Relaxed structures: C2/c Ta2O5(100) on Fd-3m ZnAl2O4(111)

2 cells of Ta2O5(100) on 2 of ZnAl2O4(111), with [001] along [1-10]; the film is strained by +3.4% and +2.0% in the plane and −1.5% along its normal. The learned potential PET-MAD placed the film on the substrate, for up to three pairs of terminations. DFT then relaxed up to 6 Å on each side of the interface, with the rest of the substrate held and the rest of the film rigid, and the same atoms of each slab alone.

The interface (32 Al, 124 O, 24 Ta and 16 Zn atoms), relaxed in r2SCAN+rVV10:
196
Lattice="-2.85 4.9364 0 -8.5501 -4.9364 0 0 0 50.4" pbc="T T F"
Al -5.715 3.277 6.854
Zn -5.801 -3.349 7.438
Zn -2.774 1.69 7.507
O -2.883 -0.165 7.703
O -7 2.537 7.721
O -4.432 2.521 7.71
O -9.844 -2.392 7.926
O -7.229 -2.381 7.895
O -8.526 -0.133 7.898
O -5.674 0.014 7.997
O -0.029 -0.017 7.986
Al -8.518 -3.272 8.82
Al -9.942 -0.804 8.82
Al -7.149 -0.836 8.807
Al -4.36 -0.798 8.966
Al -1.331 -0.769 8.983
Al -5.722 1.559 8.968
O -2.847 -1.644 9.79
O -8.536 -1.638 9.888
O -7.304 -4.216 10.048
O -4.398 0.752 10.043
O -5.671 -1.467 10.071
O -1.295 0.715 10.068
O -6.956 0.76 10.074
O -2.877 3.458 10.069
Zn -5.745 -3.315 10.674
Zn -2.809 1.67 10.714
Al -8.531 -4.925 11.25
Al -5.725 -0.014 11.272
Zn -8.555 -1.647 11.788
Zn -2.846 -1.642 11.806
O -8.55 -3.478 12.5
O -10.137 -0.729 12.5
O -6.963 -0.729 12.5
O -4.437 -0.729 12.5
O -1.263 -0.729 12.5
O -5.7 1.459 12.5
O -5.7 -3.291 12.633
O -2.85 1.645 12.633
Al -7.125 -4.114 13.598
Al -5.7 -1.646 13.598
Al -7.125 0.823 13.598
Al -4.275 0.823 13.598
Al -1.425 0.823 13.598
Al -2.85 3.291 13.598
O -5.7 0 14.563
O 0 0 14.563
O -6.963 -2.562 14.695
O -4.437 -2.562 14.695
O -8.55 0.187 14.695
O -2.85 0.187 14.695
O -4.113 2.375 14.695
O -1.587 2.375 14.695
Zn -8.55 -1.645 15.343
Zn -2.85 -1.646 15.343
Al -5.7 -3.291 15.925
Al -2.85 1.645 15.925
Zn -5.7 0 16.506
Zn 0 0 16.506
O -6.963 -4.02 17.154
O -5.7 -1.833 17.154
O -7.287 0.916 17.154
O -4.113 0.916 17.154
O -1.587 0.916 17.154
O -2.85 3.104 17.154
O -8.55 -1.645 17.287
O -2.85 -1.646 17.287
Al -7.125 -2.468 18.252
Al -4.275 -2.468 18.252
Al -8.55 0 18.252
Al -2.85 0 18.252
Al -4.275 2.468 18.252
Al -1.425 2.468 18.252
O -5.7 -3.291 19.217
O -2.85 1.645 19.217
O -8.55 -3.104 19.349
O -9.813 -0.916 19.349
O -7.287 -0.916 19.349
O -4.113 -0.916 19.349
O -1.587 -0.916 19.349
O -5.7 1.833 19.349
Zn -11.397 -0.001 20.021
Zn -5.701 -0.001 20.009
Al -8.548 -1.647 20.585
Al -2.852 -1.638 20.562
Zn -8.54 1.633 21.146
Zn -2.836 1.656 21.131
O -7.264 -2.385 21.813
O -4.122 -2.358 21.78
O -8.551 -0.189 21.817
O -2.835 -0.162 21.79
O -4.422 2.562 21.787
O -9.811 -2.399 21.851
O -11.371 -0.023 21.983
O -5.711 0.003 21.958
Al -8.488 -3.276 22.934
Al -7.142 -0.828 22.933
Al -4.257 -0.825 22.907
Al -5.726 1.699 22.895
Al -4.291 4.082 22.883
Al -9.922 -0.837 22.97
O -2.851 -1.612 23.848
O -8.523 -1.664 23.901
O -5.681 -1.432 24.049
O -1.216 0.68 24.013
O -6.995 0.782 23.986
O -4.44 0.775 23.956
O -10.135 0.698 24.07
O -2.863 3.472 24.075
Zn -2.805 1.609 24.383
Zn -5.75 -3.284 24.702
Al -5.742 0.079 25.161
Ta -0.159 -0.028 25.614
O -5.564 1.692 26.189
O -8.192 -3.301 26.348
O -9.923 -0.776 26.298
O -6.952 -0.548 26.345
O -4.281 -0.279 26.358
O -2.151 1.221 26.374
O -5.442 -2.919 26.667
O -3.874 3.543 26.746
Ta -8.344 -1.529 26.905
Ta -3.942 -2.028 26.972
Ta -3.781 1.622 27.085
O -3.452 -1.969 28.752
O -8.221 -1.488 28.773
O -3.957 1.088 28.82
O -10.362 0.531 28.858
O -2.5 2.963 30.041
O -5.767 -2.108 30.123
O -1.491 0.3 30.062
O -6.817 0.557 30.088
Ta -10.901 -0.093 30.389
Ta -7.4 -1.358 30.515
Ta -3.01 1.153 30.563
Ta -6.705 2.317 30.575
O -8.242 -2.983 31.283
O -3.952 -0.514 31.285
O -9.06 -0.218 31.301
O -4.867 2.265 31.278
O -6.688 -0.772 32.399
O -2.413 1.696 32.399
O -7.543 2.019 32.404
O -3.268 4.488 32.404
Ta -9.107 -3.282 33.162
Ta -4.833 -0.814 33.162
Ta -8.43 0.397 33.162
Ta -4.155 2.865 33.162
O -7.16 -3.695 33.549
O -9.056 -1.497 33.549
O -2.885 -1.227 33.549
O -4.781 0.971 33.549
O -5.222 -1.51 34.899
O -7.626 0.362 34.896
O -0.947 0.958 34.899
O -3.351 2.83 34.896
O -8.063 -2.123 36.244
O -9.966 0.071 36.248
O -3.788 0.345 36.244
O -5.691 2.54 36.248
Ta -8.695 -4.015 36.634
Ta -4.42 -1.546 36.634
Ta -8.018 -0.339 36.63
Ta -3.743 2.129 36.63
O -6.163 -0.377 37.395
O -8.155 1.766 37.392
O -1.888 2.091 37.395
O -3.88 4.235 37.392
O -8.005 -3.426 38.507
O -3.73 -0.958 38.507
O -8.861 -0.635 38.512
O -4.586 1.834 38.512
Ta -6.163 -3.454 39.266
Ta -9.765 -2.241 39.267
Ta -1.888 -0.986 39.266
Ta -5.49 0.227 39.267
O -6.069 -1.677 39.662
O -1.794 0.791 39.662
O -7.073 1.039 39.659
O -2.798 3.508 39.659
O -9.002 -2.229 41.014
O -4.727 0.239 41.014
O -9.403 0.829 41.014
O -5.128 3.297 41.014
Ta -9.45 -2.527 42.819
O -5.589 -1.972 42.843
Ta -5.175 -0.059 42.819
O -7.05 0.48 42.847
O -1.314 0.496 42.843
Ta -8.919 1.07 42.82
O -2.775 2.948 42.847
Ta -4.644 3.539 42.82
O -7.748 -3.171 43.532
O -9.205 -0.722 43.532
O -3.473 -0.703 43.532
O -4.93 1.746 43.532

The strained slab of C2/c Ta2O5(100) alone (60 O and 24 Ta atoms), relaxed in r2SCAN+rVV10:
84
Lattice="-2.85 4.9364 0 -8.5501 -4.9364 0 0 0 30.72" pbc="T T F"
O -7.91 -2.881 6.725
O -9.361 -0.428 6.725
O -3.635 -0.413 6.725
O -5.086 2.04 6.725
Ta -8.19 -4.676 7.436
Ta -3.915 -2.208 7.436
O -5.785 -1.62 7.448
Ta -7.663 -1.08 7.436
O -7.24 0.831 7.447
O -1.51 0.848 7.448
Ta -3.388 1.388 7.436
O -2.966 3.3 7.447
O -7.698 -4.436 9.24
O -3.422 -1.968 9.24
O -8.115 -1.385 9.24
O -3.84 1.083 9.24
O -5.765 -2.165 10.605
O -1.49 0.303 10.605
O -6.772 0.546 10.601
O -2.498 3.014 10.601
Ta -7.358 -1.354 10.986
Ta -10.951 -0.139 10.986
Ta -3.083 1.114 10.986
Ta -6.676 2.33 10.986
O -8.239 -2.976 11.747
O -3.964 -0.508 11.747
O -9.106 -0.186 11.748
O -4.831 2.282 11.748
O -6.677 -0.756 12.864
O -2.402 1.713 12.864
O -7.533 2.036 12.869
O -3.258 4.504 12.869
Ta -9.097 -3.266 13.627
Ta -4.822 -0.797 13.627
Ta -8.42 0.413 13.627
Ta -4.145 2.881 13.627
O -7.149 -3.679 14.014
O -9.046 -1.481 14.014
O -2.874 -1.21 14.014
O -4.771 0.988 14.014
O -5.212 -1.494 15.364
O -7.616 0.378 15.361
O -0.936 0.974 15.364
O -3.341 2.846 15.361
O -8.053 -2.107 16.709
O -9.956 0.088 16.713
O -3.778 0.362 16.709
O -5.681 2.556 16.713
Ta -8.685 -3.998 17.099
Ta -4.41 -1.53 17.099
Ta -8.007 -0.323 17.095
Ta -3.732 2.145 17.095
O -6.153 -0.361 17.86
O -8.145 1.783 17.856
O -1.878 2.108 17.86
O -3.87 4.251 17.856
O -7.995 -3.41 18.972
O -3.72 -0.941 18.972
O -8.851 -0.618 18.977
O -4.576 1.85 18.977
Ta -6.153 -3.438 19.731
Ta -9.755 -2.225 19.732
Ta -1.878 -0.969 19.731
Ta -5.479 0.243 19.732
O -6.058 -1.661 20.127
O -1.783 0.807 20.127
O -7.063 1.056 20.124
O -2.788 3.524 20.124
O -8.991 -2.213 21.479
O -4.716 0.255 21.479
O -9.393 0.845 21.479
O -5.118 3.314 21.479
Ta -9.439 -2.511 23.284
O -5.579 -1.956 23.308
Ta -5.164 -0.043 23.284
O -7.04 0.496 23.312
O -1.304 0.512 23.308
Ta -8.909 1.087 23.285
O -2.765 2.964 23.312
Ta -4.634 3.555 23.285
O -7.738 -3.155 23.997
O -9.195 -0.706 23.997
O -3.463 -0.686 23.997
O -4.92 1.762 23.997
